Relaxed crystal structures

WB (Cmcm), relaxed in PBE:
{"group": "Cmcm", "cell": {"a": 3.179, "b": 8.507, "c": 3.104}, "sites": [["W", "4c", 0, 0.1446, 0.25], ["B", "4c", 0, 0.4391, 0.25]]}

TaIr (Cmcm), relaxed in PBE:
{"group": "Cmcm", "cell": {"a": 2.954, "b": 10.154, "c": 4.438}, "sites": [["Ta", "4c", 0, 0.1504, 0.25], ["Ir", "4c", 0, 0.409, 0.25]]}

ReB (Cmcm), relaxed in PBE:
{"group": "Cmcm", "cell": {"a": 2.974, "b": 9.25, "c": 2.97}, "sites": [["Re", "4c", 0, 0.1406, 0.25], ["B", "4c", 0, 0.4431, 0.25]]}

TaPt (Cmcm), relaxed in PBE:
{"group": "Cmcm", "cell": {"a": 2.826, "b": 10.5, "c": 4.548}, "sites": [["Ta", "4c", 0, 0.1563, 0.25], ["Pt", "4c", 0, 0.4192, 0.25]]}

WIr (Cmcm), relaxed in PBE:
{"group": "Cmcm", "cell": {"a": 2.783, "b": 10.224, "c": 4.346}, "sites": [["W", "4c", 0, 0.1628, 0.25], ["Ir", "4c", 0, 0.4239, 0.25]]}

TaOs (Cmcm), relaxed in PBE:
{"group": "Cmcm", "cell": {"a": 3.061, "b": 9.992, "c": 4.37}, "sites": [["Ta", "4c", 0, 0.1536, 0.25], ["Os", "4c", 0, 0.4104, 0.25]]}

WOs (Cmcm), relaxed in PBE:
{"group": "Cmcm", "cell": {"a": 2.798, "b": 10.139, "c": 4.36}, "sites": [["W", "4c", 0, 0.1716, 0.25], ["Os", "4c", 0, 0.4321, 0.25]]}
